Relaxed structures from a DFT study of Al on Ga's site at the threading screw (c-type) dislocation in GaN (P63mc)

They can include metastable forms and reference structures, such as a clean host or a free molecule. Learned potentials proposed many of the starting structures, and made any amorphous part.

The defect in the dipole's cell (AlGa335N336, charge -1), relaxed in r2SCAN:
672
Lattice="17.5781 -19.2567 2.5678 20.6375 19.2567 -2.5087 0 0 10.3674" pbc="T T T"
N 15.38 13.302 -1.389
N 16.965 10.538 -1.337
N 23.313 10.563 -1.303
N 24.895 13.329 -1.292
N 20.139 10.554 -1.242
N 18.546 13.314 -1.188
N 21.721 13.325 -1.161
N 23.29 16.093 -0.991
Ga 13.75 8.701 -0.915
Ga 26.522 8.727 -0.888
N 20.113 16.085 -0.949
Ga 15.346 11.456 -0.797
Ga 15.344 5.951 -0.656
Ga 24.922 5.986 -0.675
Ga 16.941 8.705 -0.681
Ga 23.33 8.727 -0.666
Ga 24.926 11.476 -0.732
Ga 20.135 8.719 -0.596
Ga 18.535 11.461 -0.617
Ga 21.731 11.471 -0.596
Ga 16.933 14.21 -0.572
Ga 18.54 5.965 -0.506
Ga 21.732 5.979 -0.509
Ga 20.126 14.214 -0.46
Ga 23.321 14.222 -0.51
N 4.247 3.241 -0.253
Ga 16.953 3.214 -0.324
Ga 20.142 3.226 -0.274
Ga 23.323 3.244 -0.339
Ga 18.511 16.956 -0.242
Ga 21.701 16.965 -0.226
Ga 12.198 0.463 0.023
Ga 15.384 0.468 -0.005
Ga 18.568 0.471 0.008
Ga 21.738 0.484 0.019
Ga 24.879 0.517 -0.002
N 32.811 3.209 -0.002
N 7.493 3.232 0.056
N 9.263 0.387 0.234
Ga 2.632 2.288 0.23
Ga 23.384 -2.262 0.388
Ga 5.827 2.287 0.351
Ga 34.456 2.256 0.38
N 28.246 -3.17 0.49
Ga 13.826 -2.283 0.483
N 9.052 5.954 0.501
N 31.229 5.962 0.473
Ga 26.563 -2.235 0.623
Ga 31.254 2.237 0.642
N 29.579 3.205 0.643
N 10.62 8.708 0.696
N 29.656 8.729 0.734
Ga 24.981 -5.014 0.788
N 8.947 -3.147 0.775
N 10.737 3.217 0.804
Ga 32.87 5.013 0.846
N 7.43 -5.926 0.918
Ga 12.243 -5.023 0.907
Ga 10.634 -2.244 0.937
Ga 9.05 2.386 0.868
Ga 7.394 5.033 0.87
N 28.064 5.963 0.93
N 12.222 5.947 0.972
N 13.793 8.7 1.041
Ga 10.65 -7.772 1.14
Ga 26.569 -7.78 1.082
N 31.384 -3.169 1.099
Ga 8.986 7.781 1.15
N 26.486 8.731 1.068
Ga 28.15 -4.999 1.191
N 15.391 11.444 1.157
N 24.899 11.496 1.223
N 5.812 -3.164 1.315
N 26.494 3.173 1.343
Ga 29.712 5.015 1.311
N 15.372 5.923 1.301
N 24.903 5.955 1.28
N 16.964 8.69 1.273
N 23.314 8.721 1.288
N 18.553 11.465 1.336
Ga 29.74 -7.787 1.449
Ga 9.063 -4.985 1.362
N 13.802 3.139 1.44
Ga 10.582 5.026 1.389
N 18.551 5.935 1.449
N 21.73 5.949 1.445
N 20.138 8.708 1.358
N 21.725 11.481 1.357
N 16.975 14.225 1.382
N 23.308 14.253 1.445
Ga 7.478 -7.772 1.497
N 34.515 -3.171 1.515
Ga 29.741 -2.208 1.527
Ga 12.163 7.789 1.537
Ga 28.115 7.8 1.544
N 20.138 14.237 1.493
N 16.973 3.167 1.633
N 23.331 3.184 1.618
Ga 13.756 10.538 1.649
Ga 31.327 -5.028 1.676
N 7.162 -0.371 1.663
N 28.247 0.356 1.723
N 20.153 3.18 1.682
Ga 26.523 10.565 1.715
N 18.546 16.993 1.711
N 21.712 17.002 1.728
Ga 5.876 -5.031 1.784
N 4.163 -0.39 1.805
Ga 28.128 2.293 1.843
Ga 26.53 5.054 1.817
Ga 15.346 7.784 1.841
Ga 24.931 7.81 1.849
Ga 15.366 13.26 1.843
Ga 7.396 -2.253 1.888
N 1.022 -0.409 1.852
N 32.873 -0.382 1.863
N 36.065 -0.412 1.919
Ga 13.751 5.028 1.869
Ga 16.95 10.529 1.894
Ga 23.334 10.56 1.927
Ga 24.929 13.318 1.936
N 29.537 -0.287 2.048
N 12.251 0.288 1.979
N 15.414 0.395 1.951
N 18.589 0.419 1.964
N 21.775 0.426 1.977
N 24.977 0.414 1.962
Ga 18.544 7.792 1.999
Ga 21.738 7.806 2.003
Ga 20.14 10.548 1.989
Ga 18.542 13.288 2.04
Ga 32.892 -2.3 2.144
Ga 12.231 2.219 2.055
Ga 16.949 5.043 2.1
Ga 23.338 5.06 2.086
Ga 21.733 13.303 2.068
N 18.609 -16.023 2.249
Ga 4.247 -2.279 2.187
N 2.619 2.352 2.186
Ga 20.145 5.052 2.165
Ga 23.321 16.058 2.235
N 15.395 -16.033 2.302
N 17.018 -2.337 2.28
N 20.21 -2.325 2.265
N 23.414 -2.321 2.348
Ga 8.806 0.345 2.309
Ga 15.381 2.289 2.319
Ga 24.94 2.315 2.287
N 34.444 2.338 2.34
N 5.804 2.381 2.3
Ga 20.126 16.042 2.279
N 13.838 -2.362 2.434
Ga 18.563 2.301 2.4
Ga 21.751 2.31 2.4
N 17 -13.291 2.501
N 20.212 -13.284 2.509
N 18.614 -5.071 2.487
N 21.813 -5.062 2.537
N 18.608 -10.549 2.605
N 17.011 -7.814 2.63
N 20.213 -7.806 2.618
N 15.42 -5.081 2.585
N 26.648 -2.338 2.602
Ga 2.6 0.462 2.587
Ga 5.717 0.475 2.583
N 31.234 2.419 2.631
N 13.789 -13.294 2.651
N 23.425 -13.287 2.69
N 15.403 -10.554 2.683
N 21.816 -10.544 2.684
N 25.011 -5.048 2.744
Ga 17.006 -0.453 2.702
Ga 20.183 -0.444 2.706
Ga 23.373 -0.43 2.736
Ga 34.476 0.436 2.685
Ga 31.364 0.54 2.684
Ga 37.653 0.452 2.665
Ga 17.014 -16.976 2.799
N 13.813 -7.817 2.794
N 23.415 -7.798 2.757
Ga 13.846 -0.46 2.755
Ga 26.581 -0.425 2.759
N 8.962 2.271 2.823
N 7.423 5.063 2.824
N 32.848 5.076 2.802
N 12.199 -10.54 2.908
N 25.016 -10.548 2.917
N 12.232 -5.092 2.86
N 10.68 -2.422 2.897
N 26.603 -7.796 3.039
Ga 18.617 -3.201 2.98
Ga 21.805 -3.188 3.019
Ga 4.202 3.213 2.974
Ga 15.415 -14.232 3.122
Ga 18.606 -14.222 3.058
Ga 21.793 -14.22 3.145
N 10.61 -7.773 3.097
N 28.203 -5.061 3.15
Ga 15.444 -3.211 3.068
Ga 10.717 -0.535 3.107
N 9.033 7.771 3.108
Ga 17.015 -11.474 3.235
Ga 20.202 -11.466 3.239
Ga 17.028 -5.962 3.204
Ga 20.21 -5.951 3.184
Ga 25.004 -3.164 3.195
Ga 32.873 3.195 3.22
Ga 15.43 -8.722 3.341
Ga 18.614 -8.713 3.256
Ga 21.798 -8.706 3.324
Ga 23.393 -5.94 3.314
N 9.01 -4.993 3.323
Ga 7.377 3.181 3.268
N 29.631 5.032 3.272
Ga 13.827 -11.474 3.385
Ga 23.385 -11.466 3.402
N 29.786 -7.795 3.406
Ga 13.853 -5.976 3.383
Ga 12.302 -3.241 3.364
N 10.628 4.975 3.351
Ga 24.976 -8.709 3.539
N 7.433 -7.756 3.454
N 29.934 -2.489 3.468
N 12.205 7.756 3.496
N 28.068 7.795 3.501
Ga 12.239 -8.708 3.569
Ga 26.559 -5.949 3.61
N 31.417 -5.084 3.626
N 13.791 10.532 3.605
Ga 10.65 -11.472 3.679
Ga 10.655 -5.935 3.725
N 5.844 -4.981 3.742
Ga 28.195 -3.231 3.711
Ga 8.98 5.928 3.725
Ga 31.289 5.941 3.698
N 26.488 10.564 3.671
N 7.428 -2.172 3.847
N 27.954 2.247 3.799
N 13.797 4.988 3.827
N 26.461 5.041 3.772
N 15.377 7.767 3.797
N 24.896 7.803 3.803
N 16.965 10.539 3.848
N 15.374 13.307 3.798
Ga 9.064 -8.697 3.9
Ga 28.151 -8.71 3.871
Ga 29.627 3.209 3.88
Ga 10.574 8.703 3.924
N 20.138 10.554 3.942
N 23.313 10.563 3.881
N 24.895 13.329 3.892
Ga 29.752 -5.964 4.036
Ga 9.079 -3.166 3.98
N 12.244 2.178 4
Ga 10.567 3.141 3.998
N 23.304 5.04 4.039
N 18.552 7.782 3.952
N 21.725 7.796 3.956
Ga 29.703 8.717 3.961
N 18.545 13.314 3.995
N 21.721 13.324 4.023
Ga 7.478 -5.931 4.145
N 32.985 -2.271 4.094
N 4.253 -2.233 4.142
Ga 29.727 -0.708 4.118
N 16.967 5.014 4.054
N 20.139 5.029 4.118
N 24.871 2.283 4.238
Ga 12.155 5.934 4.199
Ga 28.107 5.971 4.158
N 20.114 16.084 4.235
N 23.291 16.093 4.192
N 15.384 2.248 4.273
Ga 13.75 8.702 4.269
Ga 26.522 8.727 4.296
Ga 31.389 -3.306 4.397
N 18.559 2.266 4.354
N 21.726 2.276 4.353
Ga 15.344 11.457 4.386
Ga 5.895 -3.176 4.539
N 2.643 0.502 4.54
N 5.848 0.536 4.516
Ga 15.344 5.952 4.527
Ga 24.922 5.986 4.509
Ga 16.94 8.706 4.503
Ga 23.33 8.727 4.518
Ga 24.926 11.476 4.452
N 31.307 0.401 4.638
N 34.492 0.479 4.639
N 37.671 0.491 4.619
Ga 26.506 3.252 4.571
Ga 20.135 8.719 4.588
Ga 18.535 11.462 4.567
Ga 21.731 11.471 4.587
Ga 16.934 14.211 4.612
Ga 34.52 -3.229 4.743
N 13.778 -0.509 4.711
N 16.978 -0.49 4.657
N 20.159 -0.482 4.66
N 23.315 -0.477 4.688
N 26.401 -0.478 4.719
Ga 13.744 3.201 4.662
Ga 18.54 5.965 4.678
Ga 21.732 5.979 4.675
Ga 20.126 14.213 4.724
Ga 23.321 14.222 4.674
N 17.006 -16.918 4.756
Ga 23.323 3.244 4.845
N 18.602 -3.226 4.936
Ga 7.506 -0.404 4.902
Ga 28.013 0.505 4.93
N 4.248 3.242 4.931
Ga 16.953 3.214 4.86
Ga 20.143 3.226 4.91
Ga 18.513 16.957 4.941
N 18.605 -14.175 5.012
N 15.395 -3.233 5.024
N 21.808 -3.221 4.975
Ga 4.257 -0.449 5.038
Ga 21.702 16.965 4.958
N 15.405 -14.183 5.078
N 21.802 -14.165 5.099
N 20.215 -5.963 5.139
Ga 1.055 -0.461 5.08
Ga 32.89 -0.509 5.079
Ga 36.083 -0.476 5.145
N 10.465 -0.406 5.088
N 17.007 -11.444 5.189
N 20.21 -11.437 5.192
N 18.612 -8.703 5.21
N 17.008 -5.968 5.159
N 25.022 -3.214 5.156
Ga 12.198 0.463 5.206
Ga 15.384 0.468 5.178
Ga 18.568 0.471 5.192
Ga 21.738 0.484 5.203
Ga 24.88 0.517 5.182
N 7.494 3.232 5.239
N 32.811 3.209 5.182
N 13.805 -11.445 5.34
N 15.406 -8.706 5.295
N 21.817 -8.702 5.278
N 13.797 -5.964 5.34
N 23.423 -5.96 5.271
N 12.168 -3.207 5.328
N 23.412 -11.446 5.356
N 9.263 0.387 5.417
Ga 2.632 2.288 5.413
Ga 15.415 -16.064 5.528
Ga 18.601 -16.051 5.477
N 12.2 -8.703 5.525
N 25.019 -8.713 5.496
Ga 17.009 -2.284 5.509
Ga 20.197 -2.278 5.493
Ga 5.827 2.288 5.535
N 10.608 -11.465 5.636
N 26.623 -5.953 5.569
Ga 23.386 -2.262 5.572
Ga 34.457 2.257 5.564
Ga 17.011 -13.304 5.729
Ga 20.194 -13.295 5.738
N 10.591 -5.936 5.685
Ga 18.612 -5.034 5.716
N 28.255 -3.167 5.673
Ga 13.826 -2.284 5.666
N 9.052 5.955 5.685
N 31.229 5.962 5.657
Ga 18.608 -10.545 5.835
N 28.201 -8.723 5.829
Ga 20.206 -7.787 5.848
Ga 15.427 -5.039 5.815
Ga 21.8 -5.027 5.766
Ga 26.568 -2.235 5.807
Ga 31.254 2.238 5.825
N 29.579 3.205 5.826
Ga 13.831 -13.305 5.877
Ga 23.378 -13.3 5.916
Ga 15.423 -10.549 5.912
Ga 21.794 -10.541 5.913
N 9.02 -8.7 5.856
Ga 17.019 -7.792 5.86
N 10.622 8.711 5.88
N 29.656 8.729 5.918
Ga 13.833 -7.793 6.024
Ga 23.392 -7.783 5.986
N 29.797 -5.948 5.995
Ga 24.982 -5.014 5.972
N 8.947 -3.147 5.959
N 10.738 3.218 5.988
Ga 32.87 5.013 6.03
Ga 24.98 -10.55 6.144
Ga 12.238 -10.548 6.135
N 7.43 -5.926 6.102
Ga 12.243 -5.023 6.091
Ga 10.634 -2.244 6.121
Ga 9.05 2.386 6.052
Ga 7.395 5.034 6.054
N 28.064 5.963 6.113
N 12.222 5.949 6.156
N 13.793 8.703 6.225
Ga 10.65 -7.772 6.324
Ga 26.57 -7.779 6.267
N 31.375 -3.164 6.326
Ga 8.987 7.783 6.333
N 26.486 8.731 6.251
N 15.388 11.453 6.34
Ga 28.153 -4.996 6.373
N 24.899 11.496 6.407
Ga 9.063 -4.985 6.546
N 5.812 -3.164 6.498
N 26.495 3.172 6.527
Ga 29.712 5.015 6.495
N 15.372 5.924 6.484
N 24.903 5.955 6.464
N 16.963 8.693 6.457
N 20.138 8.708 6.541
N 23.314 8.721 6.472
N 18.553 11.466 6.52
N 21.725 11.481 6.541
Ga 29.741 -7.784 6.632
N 13.802 3.139 6.623
Ga 10.583 5.027 6.573
N 18.551 5.936 6.632
N 21.73 5.949 6.629
N 16.979 14.226 6.564
N 23.308 14.253 6.628
Ga 7.478 -7.772 6.681
N 34.516 -3.169 6.701
Ga 29.737 -2.206 6.735
Ga 12.164 7.79 6.721
Ga 28.115 7.8 6.728
N 20.138 14.237 6.677
N 7.162 -0.371 6.847
N 16.973 3.167 6.817
N 23.332 3.184 6.802
Ga 13.757 10.541 6.833
Ga 31.327 -5.025 6.884
N 28.249 0.352 6.911
N 20.153 3.181 6.866
Ga 26.523 10.565 6.899
N 18.54 16.993 6.895
N 21.71 17.002 6.912
Ga 5.876 -5.031 6.967
N 1.022 -0.409 7.036
N 4.163 -0.39 6.988
Ga 28.129 2.292 7.028
Ga 26.53 5.053 7
Ga 15.346 7.785 7.025
Ga 24.931 7.809 7.032
Ga 15.365 13.27 7.025
Ga 7.396 -2.253 7.072
N 32.876 -0.38 7.052
N 36.066 -0.412 7.103
N 15.414 0.395 7.135
N 18.589 0.419 7.148
N 24.978 0.414 7.146
Ga 13.751 5.029 7.053
Ga 16.948 10.533 7.077
Ga 23.334 10.56 7.11
Ga 24.929 13.318 7.119
N 29.538 -0.293 7.244
N 12.251 0.288 7.162
N 21.775 0.426 7.16
Ga 12.231 2.219 7.239
Ga 18.543 7.794 7.182
Ga 21.738 7.806 7.186
Ga 20.139 10.548 7.172
Ga 18.542 13.289 7.225
Ga 32.897 -2.297 7.336
Ga 16.949 5.043 7.283
Ga 20.144 5.053 7.349
Ga 23.338 5.06 7.27
Ga 21.733 13.303 7.252
N 18.61 -16.023 7.432
Ga 4.248 -2.279 7.37
N 20.21 -2.325 7.449
N 2.619 2.352 7.37
Ga 23.32 16.058 7.419
N 15.396 -16.032 7.486
N 17.018 -2.337 7.464
N 23.416 -2.321 7.532
Ga 8.806 0.345 7.492
Ga 15.381 2.289 7.503
Ga 24.94 2.315 7.471
N 34.445 2.34 7.524
N 5.804 2.381 7.484
Ga 20.122 16.042 7.463
N 13.838 -2.362 7.618
Ga 18.563 2.301 7.584
Ga 21.751 2.31 7.583
N 17.001 -13.291 7.684
N 20.212 -13.284 7.693
N 18.615 -5.071 7.67
N 21.814 -5.062 7.721
N 13.789 -13.294 7.835
N 18.608 -10.549 7.789
N 17.011 -7.814 7.814
N 20.214 -7.806 7.801
N 15.42 -5.081 7.768
N 26.655 -2.339 7.787
Ga 2.6 0.462 7.771
Ga 5.717 0.475 7.766
Ga 37.653 0.452 7.848
N 31.234 2.418 7.814
N 23.425 -13.287 7.874
N 15.403 -10.554 7.866
N 21.816 -10.544 7.868
N 23.415 -7.798 7.941
N 25.013 -5.048 7.927
Ga 13.846 -0.46 7.939
Ga 17.006 -0.453 7.886
Ga 20.183 -0.444 7.89
Ga 23.373 -0.43 7.92
Ga 26.58 -0.426 7.943
Ga 34.479 0.439 7.869
Ga 31.362 0.54 7.869
Ga 17.014 -16.975 7.983
N 13.813 -7.817 7.978
N 12.232 -5.092 8.044
N 8.962 2.271 8.007
N 7.423 5.062 8.008
N 32.848 5.076 7.986
N 12.199 -10.54 8.092
N 25.017 -10.547 8.1
N 10.68 -2.422 8.081
Ga 18.607 -14.222 8.241
N 26.605 -7.794 8.223
Ga 18.617 -3.201 8.164
Ga 21.806 -3.188 8.202
Ga 4.202 3.213 8.158
Ga 15.416 -14.231 8.306
Ga 21.794 -14.219 8.329
N 10.61 -7.773 8.281
N 28.207 -5.058 8.332
Ga 15.444 -3.211 8.252
Ga 10.717 -0.535 8.291
N 9.033 7.771 8.291
Ga 17.016 -11.473 8.419
Ga 20.202 -11.465 8.423
Ga 18.614 -8.713 8.44
Ga 17.028 -5.962 8.388
Ga 20.21 -5.951 8.368
Ga 25.008 -3.164 8.378
Ga 32.873 3.194 8.404
Ga 15.43 -8.722 8.525
Ga 21.799 -8.705 8.507
Ga 23.394 -5.939 8.497
N 9.01 -4.993 8.506
Ga 12.302 -3.241 8.548
Ga 7.377 3.181 8.452
N 10.628 4.975 8.535
N 29.631 5.032 8.455
Ga 13.827 -11.474 8.569
Ga 23.386 -11.466 8.586
N 7.433 -7.756 8.638
N 29.791 -7.786 8.589
Ga 13.853 -5.975 8.567
Ga 24.978 -8.708 8.723
N 29.966 -2.503 8.688
N 12.205 7.756 8.679
N 28.068 7.795 8.685
Ga 12.239 -8.708 8.752
Ga 26.562 -5.946 8.793
N 31.419 -5.03 8.844
N 13.791 10.532 8.789
Ga 10.65 -11.472 8.863
Ga 10.655 -5.935 8.909
N 5.844 -4.981 8.926
Ga 28.208 -3.23 8.9
Ga 8.98 5.928 8.909
Ga 31.289 5.942 8.882
N 26.488 10.564 8.855
N 7.428 -2.172 9.031
N 27.954 2.247 8.984
N 13.797 4.988 9.011
N 26.461 5.041 8.956
N 15.377 7.766 8.98
N 24.896 7.802 8.987
Ga 9.064 -8.697 9.084
Ga 28.155 -8.706 9.055
Ga 29.628 3.209 9.064
N 18.553 7.782 9.136
N 21.725 7.796 9.139
Ga 10.573 8.702 9.107
Ga 29.703 8.717 9.145
Ga 29.759 -5.954 9.221
Ga 9.079 -3.166 9.163
N 12.244 2.178 9.184
Ga 10.567 3.141 9.182
N 16.967 5.014 9.238
N 23.305 5.04 9.223
Ga 7.478 -5.931 9.329
N 32.95 -2.296 9.286
N 4.253 -2.233 9.326
Ga 29.734 -0.712 9.317
N 20.139 5.029 9.302
Ga 28.107 5.971 9.342
N 24.871 2.283 9.422
Ga 12.155 5.934 9.383
N 15.384 2.248 9.457
N 18.559 2.266 9.538
N 21.726 2.277 9.537
Al 31.396 -3.287 9.581
Ga 5.895 -3.176 9.723
N 2.643 0.501 9.724
N 5.848 0.535 9.699
N 16.978 -0.49 9.841
N 20.159 -0.482 9.844
N 31.309 0.406 9.822
N 34.49 0.475 9.822
N 37.67 0.49 9.803
Ga 13.744 3.2 9.846
Ga 26.505 3.252 9.754
N 17.006 -16.918 9.94
Ga 34.512 -3.228 9.924
N 13.778 -0.509 9.895
N 23.314 -0.477 9.872
N 26.399 -0.479 9.902
N 18.602 -3.226 10.119
Ga 7.506 -0.404 10.085
Ga 28.011 0.504 10.11
N 18.605 -14.175 10.196
N 15.395 -3.233 10.208
N 21.807 -3.221 10.159
Ga 4.256 -0.449 10.222
N 15.405 -14.182 10.262
N 21.802 -14.165 10.283
N 17.008 -5.968 10.342
N 20.215 -5.963 10.322
N 25.019 -3.215 10.339
Ga 1.054 -0.461 10.264
Ga 32.888 -0.514 10.259
Ga 36.082 -0.476 10.329
N 10.464 -0.406 10.272
N 17.007 -11.443 10.373
N 20.21 -11.437 10.376
N 18.612 -8.703 10.393
N 13.805 -11.445 10.524
N 23.412 -11.447 10.54
N 15.406 -8.706 10.479
N 21.817 -8.702 10.462
N 13.797 -5.964 10.524
N 23.422 -5.961 10.454
N 12.168 -3.207 10.511
Ga 15.415 -16.063 10.712
Ga 18.601 -16.051 10.66
N 12.2 -8.703 10.709
N 25.018 -8.714 10.68
Ga 17.008 -2.284 10.693
Ga 20.196 -2.278 10.676
N 10.607 -11.465 10.82
N 26.621 -5.955 10.752
Ga 17.011 -13.304 10.913
Ga 20.194 -13.295 10.922
N 10.591 -5.936 10.869
Ga 18.612 -5.035 10.9
Ga 21.8 -5.027 10.949
Ga 18.608 -10.545 11.019
N 9.02 -8.7 11.04
N 28.2 -8.724 11.012
Ga 17.019 -7.792 11.044
Ga 20.206 -7.787 11.031
Ga 15.427 -5.039 10.998
Ga 13.831 -13.305 11.061
Ga 23.378 -13.3 11.1
Ga 15.423 -10.549 11.096
Ga 21.794 -10.541 11.096
Ga 13.833 -7.793 11.208
Ga 23.392 -7.783 11.17
N 29.791 -5.953 11.177
Ga 24.98 -10.551 11.328
Ga 12.238 -10.548 11.319
